Relaxed structures: amorphous SiO2/HfO2 with an oxide layer of 75% Th and 25% Ta

Each slab has the added oxide between SiO2 below and HfO2 above. Learned potentials melted, quenched and relaxed it. DFT then relaxed only its middle, for up to 12 steps.

A slab (Hf24O113Si24Ta2Th6), relaxed in r2SCAN:
169
Lattice="10.5 0 0 0 10.5 0 0 0 30" pbc="T T F"
O 3.506 0.895 5.331
O 6.03 0.002 5.458
O 0.724 1.404 5.481
O 8.492 1.073 5.559
O 3.828 8.836 5.77
Si 4.524 10.298 5.994
Si 2.151 1.126 6.214
Si 9.848 1.529 6.338
O 1.508 7.546 6.331
Si 7.138 0.727 6.404
O 4.62 3.964 6.443
O 7.426 4.479 6.387
O 1.972 4.996 6.54
O 9.909 5.659 6.621
O 9.697 3.078 6.745
Si 2.565 8.672 6.814
O 1.912 10.171 6.935
O 6.497 2.115 6.974
Si 6.124 3.7 7.046
Si 0.924 6.165 7.005
O 2.488 2.455 7.109
Si 3.104 3.962 7.11
Si 8.919 4.444 7.093
O 4.598 0.019 7.632
O 7.571 10.186 7.587
O 9.974 0.565 7.651
O 3.237 8.404 8.288
Si 8.942 10.105 8.469
O 6.092 4.233 8.589
O 3.309 4.565 8.575
O 0.801 6.593 8.574
O 8.658 4.427 8.711
O 9.435 8.549 8.704
Si 4.135 9.627 8.917
Si 10.343 7.49 9.523
O 5.403 8.996 9.693
O 3.393 0.157 9.883
O 8.714 0.267 9.915
O 2.483 2.657 10.034
Si 3.032 4.203 10.116
Si 5.95 3.965 10.22
Si 8.758 4.992 10.238
O 9.232 6.554 10.251
O 0.865 8.291 10.5
O 4.506 4.518 10.747
Si 2.615 1.244 10.777
O 7.251 4.744 10.829
O 5.878 2.437 10.889
O 1.888 5.046 10.882
O 1.267 0.442 11.148
O 9.846 4.284 11.206
Si 5.817 9.022 11.258
O 7.449 9.103 11.524
Si 8.513 10.394 11.474
Si 0.842 9.441 11.639
O 5.399 10.469 11.841
Si 0.774 4.559 11.998
O 5.335 7.721 12.033
Si 5.217 1.531 12.088
O 3.545 1.647 12.076
O 9.805 9.599 12.078
O 8.145 1.161 12.338
O 1.123 3.162 12.694
O 1.79 8.974 12.882
O 0.67 5.785 13.097
O 3.348 4.77 13.444
O 5.422 1.922 13.645
Th 3.973 6.831 13.771
Th 7.457 8.101 13.958
O 1.012 0.979 14.1
Th 9.377 1.996 14.162
Th 2.81 2.873 14.304
O 9.046 6.643 14.375
O 5.446 8.892 14.382
Si 10.31 5.645 14.516
O 5.967 6.18 14.559
Ta 1.865 9.903 14.627
O 8.745 9.942 14.583
O 9.983 4.089 14.683
O 7.492 3.009 14.817
O 3.372 0.481 15.01
Si 6.064 2.424 15.113
O 3.032 8.359 15.355
O 4.924 3.511 15.529
O 0.531 6.077 15.938
O 3.605 5.799 15.994
O 0.762 9.431 16.012
O 6.055 1.333 16.338
O 7.3 8.829 16.262
Th 4.856 9.783 16.323
O 9.544 1.424 16.36
O 1.989 2.635 16.443
Hf 5.524 5.342 16.368
Hf 9.285 9.778 16.518
O 7.49 6.217 17.022
O 5.327 7.4 17.034
Si 6.901 7.692 17.345
Th 2.422 7.122 17.41
O 9.549 7.97 17.433
Hf 9.556 6.021 17.5
O 3.877 1.005 17.734
O 6.089 4.098 17.946
Ta 2.234 1.949 18.139
O 8.994 4.042 18.062
O 8.429 0.047 18.168
O 0.779 0.548 18.258
Hf 9.415 2.007 18.298
O 3.575 8.997 18.272
Hf 5.431 2.206 18.52
O 0.701 5.96 18.699
O 3.618 3.226 18.802
O 7.042 8.408 18.762
O 3.515 6.099 18.919
O 0.718 2.973 18.96
O 7.486 2.179 19.112
O 5.646 0.474 19.624
Hf 7.453 4.27 19.637
O 8.635 6.056 19.595
Hf 7.724 10.496 20.012
O 2.54 0.926 20.097
Hf 0.356 4.598 20.125
O 6.013 5.808 20.12
Hf 3.976 9.783 20.062
Hf 4.075 4.738 20.157
Hf 0.815 10.476 20.246
O 9.509 0.963 20.258
Hf 7.274 7.311 20.395
O 5.63 3.337 20.491
O 2.088 8.929 20.644
O 9.152 3.685 20.715
O 8.813 8.836 20.694
O 2.179 4.128 20.759
O 5.602 8.652 20.774
O 0.405 4.916 22.317
O 3.89 4.917 22.317
O 7.394 4.916 22.313
O 0.403 10.167 22.321
O 3.898 10.165 22.325
O 7.402 10.166 22.326
O 0.404 2.39 22.519
O 3.901 2.389 22.517
O 7.406 2.391 22.515
O 0.398 7.641 22.512
O 3.897 7.641 22.518
O 7.399 7.64 22.509
Hf 2.152 3.507 22.805
Hf 5.651 3.506 22.799
Hf 9.155 3.505 22.802
Hf 2.147 8.758 22.805
Hf 5.649 8.758 22.809
Hf 9.15 8.758 22.805
Hf 0.404 0.919 23.909
Hf 3.903 0.92 23.908
Hf 7.404 0.923 23.908
Hf 0.398 6.172 23.902
Hf 3.895 6.168 23.902
Hf 7.397 6.17 23.898
O 2.154 2.07 24.335
O 5.655 2.07 24.328
O 9.153 2.071 24.335
O 2.148 4.878 24.279
O 5.645 4.877 24.268
O 9.148 4.88 24.269
O 2.144 7.32 24.332
O 5.649 7.317 24.33
O 9.145 7.32 24.329
O 2.15 10.127 24.28
O 5.652 10.128 24.282
O 9.157 10.127 24.278

A slab (Hf24O113Si24Ta2Th6), relaxed in r2SCAN:
169
Lattice="10.5 0 0 0 10.5 0 0 0 30" pbc="T T F"
O 3.889 1.062 5.444
O 4.682 3.587 5.359
O 5.248 6.187 5.437
O 7.399 4.626 5.471
O 4.439 8.883 5.534
O 2.062 2.992 5.796
O 0.279 1.008 5.876
Si 5.783 4.693 5.855
O 9.86 3.636 6.047
Si 3.622 2.554 6.082
O 8.658 9.953 6.132
O 9.553 6.292 6.205
Si 5.192 7.603 6.231
Si 4.602 10.347 6.241
O 6.201 0.14 6.408
Si 0.587 2.57 6.368
Si 8.778 4.847 6.372
O 6.732 8.081 6.508
O 0.325 8.695 6.643
Si 10.162 10.208 6.673
Si 7.301 9.563 6.911
Si 10.303 7.266 7.297
O 5.727 4.439 7.447
O 4.367 7.405 7.602
O 3.867 2.398 7.702
O 4.069 10.345 7.786
O 8.222 4.952 7.918
O 1.017 6.368 7.913
O 0.714 2.523 7.984
O 10.142 0.188 8.227
O 9.318 7.638 8.541
O 7.586 9.566 8.514
Si 6.739 4.906 8.605
Si 4.22 1.172 8.728
Si 10.347 1.604 8.995
Si 4.479 6.776 9.075
O 3.241 5.798 9.184
O 5.991 6.18 9.244
Si 1.65 5.582 9.315
O 5.667 1.2 9.428
O 8.894 2.178 9.521
Si 8.543 8.694 9.494
O 1.739 3.977 9.79
O 3.148 1.513 9.866
O 7.003 3.959 9.872
O 4.451 7.753 10.343
O 0.704 1.583 10.351
O 7.54 7.877 10.413
Si 2.048 2.52 10.503
Si 8.319 3.302 10.576
O 0.921 6.281 10.577
O 9.445 9.496 10.618
O 9.503 4.378 10.78
Si 5.804 0.687 10.964
O 7.315 0.228 11.18
O 4.641 10.099 11.178
Si 4.104 8.675 11.611
O 5.174 5.052 11.741
Th 6.728 6.677 11.931
Si 8.652 10.145 11.907
O 2.547 8.621 11.991
O 5.469 1.792 12.066
O 2.287 2.541 12.09
O 7.756 3.013 12.09
Ta 10.384 5.531 12.068
O 8.784 6.201 12.643
O 9.516 0.763 12.719
O 4.961 8.117 12.865
Si 6.552 2.439 13.08
O 8.128 9.2 13.131
O 0.411 4.219 13.245
Si 4.829 4.808 13.284
O 0.851 6.947 13.276
Si 1.716 8.324 13.346
Th 0.914 1.783 13.649
O 3.382 5.32 13.764
O 0.986 9.674 13.814
O 5.576 3.489 13.875
O 5.848 5.963 14
O 7.228 1.489 14.164
O 2.649 8.006 14.698
Hf 4.599 7.301 14.804
Hf 8.42 10.466 14.764
O 1.78 3.276 15.301
Th 1.559 5.53 15.298
O 10.129 0.836 15.397
O 9.952 5.057 15.727
O 2.456 0.915 15.751
O 5.812 8.349 15.824
O 9.209 8.845 15.883
O 4.016 5.894 16.213
Th 0.928 9.525 16.204
O 7.019 5.604 16.364
O 7.322 0.048 16.521
Si 2.569 2.399 16.461
O 3.961 3.212 16.753
Hf 8.546 4.357 16.805
O 0.94 7.321 16.919
O 6.654 3.237 16.989
Ta 5.301 4.753 17.091
Th 7.47 7.943 17.181
O 9.132 2.532 17.501
Hf 7.256 1.472 17.849
O 1.575 2.4 17.754
O 5.7 6.511 18.138
O 1.19 10.333 18.412
O 1.56 5.133 18.493
O 8.987 5.338 18.489
Hf 0.026 1.63 18.692
O 8.79 0.436 18.814
Hf 0.327 6.692 18.761
O 5.534 0.888 18.854
O 4.942 4.406 18.942
O 9.312 8.107 18.951
O 6.891 8.759 19.28
O 7.378 2.916 19.729
O 1.474 7.814 19.882
Hf 5.147 6.276 20.012
O 4.33 8.08 20.021
O 10.414 3.039 20.085
O 2.966 2.716 20.237
Hf 1.751 4.247 20.226
Hf 8.651 9.541 20.187
Hf 1.802 9.64 20.229
Hf 5.344 9.741 20.181
Th 5.074 2.648 20.314
Hf 8.682 4.328 20.271
O 0.024 0.035 20.735
O 3.555 0.153 20.749
O 10.467 5.529 20.739
O 3.452 5.441 20.803
O 6.987 5.573 20.773
O 7.016 0.188 20.904
O 1.738 4.191 22.418
O 5.237 4.191 22.417
O 8.732 4.193 22.42
O 1.748 9.442 22.414
O 5.249 9.441 22.419
O 8.743 9.443 22.415
O 1.74 1.471 22.608
O 5.242 1.469 22.615
O 8.74 1.474 22.612
O 1.741 6.72 22.612
O 5.244 6.721 22.614
O 8.742 6.721 22.613
Hf 3.491 0.357 22.898
Hf 6.991 0.357 22.901
Hf 10.49 0.358 22.894
Hf 3.491 5.607 22.899
Hf 6.991 5.606 22.902
Hf 10.49 5.607 22.901
Hf 1.738 2.942 24.001
Hf 5.238 2.945 24.003
Hf 8.738 2.943 24.005
Hf 1.744 8.195 24
Hf 5.246 8.194 24.004
Hf 8.745 8.194 24.002
O 3.486 1.799 24.424
O 6.989 1.796 24.429
O 10.49 1.796 24.425
O 3.486 4.242 24.375
O 6.981 4.239 24.378
O 10.483 4.239 24.375
O 6.995 7.047 24.429
O 10.495 7.048 24.428
O 3.493 7.05 24.424
O 3.496 9.493 24.375
O 6.997 9.49 24.377
O 10.494 9.49 24.367

A slab (Hf24O113Si24Ta2Th6), relaxed in r2SCAN:
169
Lattice="10.5 0 0 0 10.5 0 0 0 30" pbc="T T F"
O 6.951 3.549 5.304
O 6.337 0.711 5.373
O 8.089 6.135 5.629
O 4.456 2.57 5.674
O 9.718 8.455 5.686
Si 6.037 2.273 5.815
O 1.895 8.942 5.838
O 7.079 8.586 5.856
O 0.237 0.528 5.981
Si 8.378 7.651 6.221
O 2.039 2.406 6.311
Si 7.242 4.876 6.276
Si 0.393 9.435 6.28
O 4.548 9.423 6.345
Si 6.135 9.835 6.295
O 3.613 6.975 6.365
O 5.799 5.492 6.67
Si 3.227 8.515 6.693
O 9.952 2.892 6.802
Si 0.662 1.818 6.887
Si 3.451 2.865 6.93
O 3.433 4.455 7.212
Si 4.321 5.8 7.236
O 6.229 2.314 7.413
O 8.01 4.345 7.621
O 8.595 7.397 7.809
O 6.647 10.227 7.792
O 0.296 9.447 7.893
Si 8.977 3.139 8.084
O 3.767 2.085 8.347
O 2.76 8.645 8.267
Si 6.831 1.205 8.413
O 0.946 1.65 8.498
O 8.358 1.677 8.515
O 4.397 6.359 8.732
Si 1.286 8.733 8.954
O 0.512 7.299 9.131
Si 9.337 7.257 9.254
O 9.846 3.453 9.427
O 5.868 1.235 9.695
Si 4.385 1.864 9.802
Si 0.72 2.667 9.761
O 1.809 3.826 10.047
O 9.023 5.909 10.122
O 8.701 8.435 10.196
O 1.401 9.566 10.31
Si 4.614 6.482 10.351
O 3.374 0.854 10.574
O 4.494 3.27 10.563
O 4.989 8.023 10.781
Si 1.91 0.396 11.041
O 0.805 1.598 11.012
O 5.737 5.469 11.017
O 3.205 5.995 10.965
Si 2.054 4.905 11.271
O 0.75 5.81 11.476
Si 5.584 3.939 11.581
Si 9.665 5.771 11.632
O 6.883 2.978 11.679
Si 8.53 8.438 11.828
O 5.98 0.035 12.025
Si 5.553 8.97 12.022
O 9.3 9.747 12.349
O 9.231 7.104 12.443
O 6.992 8.27 12.387
O 9.277 4.469 12.496
O 2.301 4.102 12.636
O 2.006 10.466 12.614
O 5.002 3.708 13.095
O 4.279 8.966 13.086
Th 6.542 1.669 13.414
Si 3.284 10.131 13.652
O 9.016 2.158 13.818
O 4.072 1.03 13.868
Si 9.006 3.81 13.949
Th 10.328 0.224 14.006
Th 3.145 3.269 14.434
O 7.436 4.039 14.358
O 1.253 2.091 14.717
O 7.993 10.317 14.657
O 2.389 9.545 14.874
O 9.95 4.272 15.174
O 9.948 8.583 15.367
O 5.166 2.756 15.6
O 6.046 8.361 15.576
Ta 7.952 8.742 15.703
O 4.229 5.44 15.813
O 7.984 6.681 15.943
Th 6.435 4.911 16.129
O 1.19 6.803 16.273
O 0.306 0.302 16.362
Hf 1.245 8.949 16.48
Th 0.196 2.623 16.652
O 4.007 0.437 16.757
O 2.199 3.898 16.81
O 6.53 0.196 16.94
Hf 4.866 9.18 16.903
O 7.061 2.933 17.104
Hf 2.831 5.972 17.095
Ta 5.392 1.729 17.191
O 3.24 8.048 17.217
Th 9.75 6.417 17.37
O 8.318 8.943 17.5
O 9.155 4.288 17.827
O 0.569 8.531 18.326
O 4.119 2.453 18.484
O 1.137 2.176 18.723
O 6.519 4.985 18.661
O 1.145 5.247 18.737
O 5.762 8.965 18.686
O 3.761 5.421 18.848
Hf 7.583 10.292 18.921
O 8.932 1.437 18.985
O 6.354 1.584 19.051
Hf 7.744 3.331 19.059
Hf 2.515 3.658 19.127
O 9.393 6.7 19.613
O 8.755 9.39 20.148
Hf 5.252 5.159 20.246
Hf 10.468 1.821 20.323
Hf 0.038 8.644 20.267
O 3.82 0.092 20.356
O 9.243 3.601 20.433
Hf 0 5.289 20.433
Hf 4.875 1.784 20.454
Hf 4.995 9.006 20.515
O 3.857 3.553 20.689
O 0.814 0.004 20.802
O 6.44 3.487 20.823
O 5.725 7.026 20.802
O 1.246 3.503 20.86
O 6.385 10.392 20.871
O 1.12 6.991 20.962
O 5.174 1.748 22.538
O 10.425 1.748 22.531
O 5.174 5.248 22.539
O 10.425 5.249 22.533
O 5.175 8.747 22.538
O 10.426 8.747 22.533
O 2.452 1.743 22.733
O 7.7 1.743 22.734
O 2.452 5.243 22.732
O 7.701 5.244 22.733
O 2.454 8.743 22.73
O 7.703 8.742 22.734
Hf 1.34 3.493 23.016
Hf 6.589 3.493 23.022
Hf 1.34 6.993 23.016
Hf 6.589 6.993 23.022
Hf 1.34 10.493 23.017
Hf 6.59 10.492 23.023
Hf 3.925 1.742 24.123
Hf 9.178 1.743 24.117
Hf 3.924 5.242 24.122
Hf 9.176 5.243 24.118
Hf 3.925 8.742 24.121
Hf 9.178 8.741 24.12
O 2.78 3.494 24.544
O 5.221 3.495 24.496
O 8.032 3.493 24.544
O 10.472 3.494 24.488
O 2.779 6.993 24.543
O 5.22 6.996 24.496
O 8.032 6.992 24.547
O 10.473 6.996 24.49
O 2.78 10.493 24.545
O 5.221 10.495 24.494
O 8.032 10.493 24.545
O 10.472 10.497 24.49

A slab (Hf24O113Si24Ta2Th6), relaxed in r2SCAN:
169
Lattice="10.5 0 0 0 10.5 0 0 0 30" pbc="T T F"
O 7.549 8.555 5.377
O 10.416 8.448 5.514
O 9.002 6.321 5.558
O 5.518 10.246 5.721
O 6.22 2.295 5.909
Si 8.935 7.883 5.918
O 3.552 1.296 6.018
O 8.865 1.651 6.102
O 2.268 9.375 6.13
O 0.997 1.225 6.247
O 2.024 6.709 6.171
O 0.493 4.634 6.317
Si 5.123 1.172 6.399
O 8.237 4.099 6.368
Si 1.264 8.144 6.417
Si 6.49 9.203 6.456
Si 7.66 2.62 6.62
Si 9.44 5.14 6.587
Si 2.34 0.419 6.653
Si 1.809 5.321 7.037
Si 10.136 1.412 7.072
O 3.163 4.462 7.339
O 5.609 8.139 7.311
O 8.773 8.165 7.527
O 7.305 10.165 7.504
O 9.89 0.076 7.95
O 5.156 1.197 8.037
O 0.75 8.021 7.966
O 10.246 2.674 8.1
O 9.471 5.821 8.064
O 7.465 2.416 8.225
Si 8.641 9.618 8.229
O 2.434 0.303 8.262
O 1.423 5.681 8.59
O 5.323 3.706 8.737
Si 4.047 4.688 8.731
O 4.529 6.225 8.743
Si 0.167 6.698 8.763
Si 5.025 7.752 8.787
Si 6.013 2.256 8.934
O 3.753 8.69 9.204
Si 10.29 2.686 9.737
Si 1.863 0.634 9.756
O 8.524 9.314 9.785
O 6.19 8.018 9.86
O 0.36 1.194 10.072
O 2.843 1.876 10.211
O 3.391 4.482 10.232
O 10.421 6.943 10.338
O 6.101 1.716 10.43
O 8.928 3.258 10.387
O 0.926 3.659 10.391
Si 3.462 9.116 10.75
O 2 9.823 10.679
Si 2.427 3.291 10.827
Si 7.384 8.68 10.753
O 4.427 10.299 11.248
Si 5.787 0.589 11.586
O 3.551 7.793 11.648
O 6.922 9.952 11.619
O 7.88 7.521 11.709
Si 8.581 3.838 11.882
Si 0.107 6.396 11.862
O 9.533 5.184 12.169
O 1.592 5.884 12.162
O 7.109 4.481 12.25
O 2.773 3.376 12.395
Th 3.684 5.873 12.591
O 8.714 2.616 12.909
O 5.77 1.369 12.97
O 10.252 7.515 13.014
Th 7.739 6.475 13.614
O 5.354 6.871 13.677
Si 3.137 2.983 13.976
O 3.145 1.381 14.17
Th 6.88 2.799 14.185
O 4.541 3.825 14.158
Si 0.029 7.881 14.626
O 8.141 4.579 14.803
O 3.887 9.154 14.849
O 2.009 3.702 14.855
O 6.688 9.11 14.896
O 0.023 9.466 14.934
O 1.436 7.232 15.108
O 9.253 7.099 15.306
Ta 5.3 7.905 15.405
Ta 3.214 0.207 15.731
O 7.81 1.273 15.682
O 6.421 6.245 15.933
Th 9.962 0.585 16.408
O 4.783 0.872 16.397
O 1.746 1.406 16.425
O 3.958 6.871 16.412
Hf 6.635 10.392 16.542
O 9.962 2.9 16.774
Hf 1.409 3.47 16.788
Th 8.735 5.154 16.907
O 0.509 5.33 16.88
Hf 1.998 6.668 16.922
O 2.481 9.446 17.078
O 3.024 4.801 17.246
O 5.838 8.577 17.17
Hf 5.103 5.235 17.259
O 6.817 4.002 17.437
O 8.349 9.669 17.384
O 1.158 7.572 18.543
O 0.241 0.109 18.558
O 5.72 6.555 18.612
O 8.717 6.971 18.576
O 4.888 3.654 18.734
O 6.327 10.486 18.661
Hf 7.271 8.419 18.763
O 1.341 3.369 18.896
Hf 2.028 9.594 19.004
O 8.644 4.371 19.207
O 3.249 0.748 19.487
Hf 6.802 3.514 19.567
O 3.665 8.648 19.79
O 8.585 1.956 19.971
Hf 10.19 7.273 19.966
Th 3.297 3.263 20.11
Hf 10.182 3.492 20.093
O 8.749 8.961 20.119
Hf 4.998 10.466 20.091
Hf 9.646 0.279 20.229
O 3.278 5.47 20.214
Hf 4.601 6.876 20.229
O 5.757 1.875 20.604
O 0.347 5.387 20.603
O 6.071 8.633 20.563
O 0.78 8.948 20.636
O 0.65 1.728 20.738
O 6.149 5.096 20.684
O 4.717 0.036 22.28
O 9.967 0.035 22.271
O 4.712 3.54 22.282
O 9.964 3.543 22.272
O 4.713 7.037 22.281
O 9.964 7.035 22.271
O 1.994 0.032 22.471
O 7.242 0.034 22.472
O 1.992 3.531 22.474
O 7.239 3.535 22.477
O 1.992 7.031 22.476
O 7.241 7.034 22.477
Hf 0.882 1.78 22.756
Hf 6.129 1.784 22.765
Hf 0.878 5.282 22.759
Hf 6.127 5.285 22.767
Hf 0.881 8.78 22.756
Hf 6.13 8.785 22.765
Hf 3.464 0.03 23.863
Hf 8.718 0.033 23.857
Hf 3.462 3.53 23.866
Hf 8.716 3.534 23.859
Hf 3.464 7.03 23.866
Hf 8.717 7.032 23.86
O 4.76 1.784 24.237
O 10.011 1.786 24.226
O 4.757 5.285 24.24
O 10.01 5.287 24.233
O 4.759 8.783 24.237
O 10.012 8.783 24.228
O 2.317 1.779 24.287
O 7.572 1.783 24.287
O 2.316 5.279 24.289
O 7.57 5.284 24.29
O 2.317 8.782 24.287
O 7.571 8.786 24.288

A slab (Hf24O113Si24Ta2Th6), relaxed in r2SCAN:
169
Lattice="10.5 0 0 0 10.5 0 0 0 30" pbc="T T F"
O 5.884 4.93 5.433
O 6.747 2.186 5.519
O 7.482 9.965 5.585
O 4.007 6.961 5.717
O 6.456 7.503 5.731
O 4.28 2.982 5.882
O 2.08 8.963 5.925
O 2.395 1.121 6.001
Si 5.82 3.424 6.089
O 1.711 3.65 6.085
O 1.597 6.34 6.054
Si 5.43 6.338 6.16
Si 7.099 0.85 6.386
Si 2.645 7.499 6.407
O 8.898 7.745 6.444
Si 7.484 8.54 6.397
Si 2.865 2.581 6.522
O 9.919 5.189 6.504
Si 1.023 4.974 6.696
Si 1.762 10.338 6.756
O 0.201 0.15 7.085
O 5.765 0.5 7.285
Si 9.241 6.435 7.334
O 8.332 1.097 7.405
O 6.34 3.605 7.63
O 5.428 6.012 7.775
O 7.07 8.876 7.945
O 7.943 5.783 8.025
O 2.886 7.628 8.011
O 3.097 2.569 8.121
Si 9.657 0.679 8.216
O 2.472 10.2 8.199
O 1.308 4.886 8.298
Si 6.574 5.019 8.412
O 10.321 6.966 8.455
Si 6.027 9.979 8.536
Si 3.154 8.936 8.933
O 10.076 2.051 9.01
O 4.735 9.194 9.063
Si 0.325 5.698 9.425
O 9.535 10.277 9.568
Si 2.957 2.461 9.747
O 6.736 0.194 9.768
O 9.851 4.429 9.857
O 6.598 4.931 10.013
Si 0.007 2.994 10.211
O 1.627 3.196 10.345
O 2.849 0.966 10.359
O 4.306 3.128 10.4
O 2.511 8.834 10.399
O 0.465 6.362 10.915
Si 9.763 0.409 11.092
Si 2.285 10.223 11.244
Si 6.811 0.22 11.369
O 9.93 2.041 11.412
Si 6.843 5.427 11.549
O 0.695 10.311 11.556
O 6.132 1.642 11.717
Si 5.099 2.875 11.8
O 5.985 6.781 11.802
O 8.359 0.077 11.853
O 8.406 5.656 11.942
O 5.963 9.546 12.065
O 6.02 4.17 12.335
Si 10.035 5.955 12.293
O 3.19 10.134 12.541
O 0.211 4.533 12.734
Si 5.976 8.073 12.826
O 4.02 2.646 12.99
O 10.285 7.103 13.412
O 7.354 7.998 13.628
O 4.606 8.111 13.682
O 3.698 5.003 13.992
Th 2.549 7.162 14.145
O 10.166 9.895 14.068
O 1.758 1.237 14.187
Th 1.569 3.558 14.181
Th 4.087 0.377 14.382
O 5.916 1.926 14.441
Ta 5.03 3.761 14.685
Hf 8.817 8.514 14.838
Si 0.956 10.456 14.797
O 2.196 9.379 14.961
O 6.898 4.229 15.199
O 1.272 5.576 15.202
O 7.892 10.156 15.444
O 3.637 2.631 15.559
O 10.383 2.985 15.631
Th 7.857 1.839 15.725
O 3.442 7.057 16.036
O 8.284 6.799 16.099
O 10.492 8.277 16.283
O 0.534 0.381 16.352
O 4.877 4.559 16.498
O 4.792 9.597 16.472
Hf 6.833 5.488 16.896
O 5.881 1.863 17.033
Th 10.416 5.999 16.959
Hf 0.38 2.337 17.507
Hf 4.169 2.909 17.642
O 8.6 4.715 17.639
Hf 3.957 8.064 17.583
O 8.911 1.825 17.681
Ta 0.808 9.35 17.672
O 1.205 4.271 17.79
O 2.393 1.964 17.86
O 5.882 7.044 17.871
O 2.662 9.779 17.905
Hf 5.639 0.092 18.021
O 1.725 7.519 18.182
O 7.488 10.277 18.259
O 6.405 4.276 18.697
O 0.555 0.547 18.834
O 10.102 8.739 19.046
O 4.464 1.327 19.142
O 3.637 4.092 19.22
O 4.963 9.046 19.223
O 10.232 3.083 19.502
Hf 2.566 0.658 19.61
Hf 8.523 4.279 19.604
O 10.24 5.782 19.567
Th 8.839 0.587 19.754
Hf 1.488 4.197 19.832
Hf 6.303 7.732 19.972
Hf 0.899 7.502 20.11
Hf 5.255 4.638 20.267
O 4.793 6.445 20.281
O 7.765 2.547 20.471
O 7.43 5.875 20.473
O 2.073 9.321 20.49
O 2.166 2.399 20.562
O 2.135 5.965 20.563
O 7.578 9.244 20.584
O 0.886 0.689 22.158
O 6.137 0.686 22.16
O 0.882 4.176 22.169
O 6.133 4.175 22.163
O 0.884 7.674 22.158
O 6.135 7.676 22.156
O 3.41 0.679 22.349
O 3.406 7.672 22.347
O 8.661 0.682 22.357
O 3.407 4.175 22.363
O 8.658 4.179 22.366
O 8.658 7.68 22.354
Hf 2.291 2.426 22.648
Hf 2.29 5.923 22.648
Hf 7.543 5.928 22.645
Hf 2.295 9.426 22.636
Hf 7.545 9.43 22.644
Hf 7.542 2.43 22.65
Hf 4.877 0.675 23.74
Hf 10.13 0.68 23.743
Hf 4.878 4.174 23.745
Hf 4.875 7.673 23.735
Hf 10.127 7.679 23.741
Hf 10.126 4.178 23.752
O 0.918 2.425 24.122
O 6.166 2.428 24.12
O 0.917 5.93 24.119
O 6.166 5.927 24.112
O 0.918 9.43 24.103
O 6.166 9.427 24.107
O 3.727 2.421 24.174
O 8.979 2.428 24.179
O 3.728 5.929 24.171
O 8.977 5.934 24.173
O 3.728 9.424 24.161
O 8.979 9.429 24.172
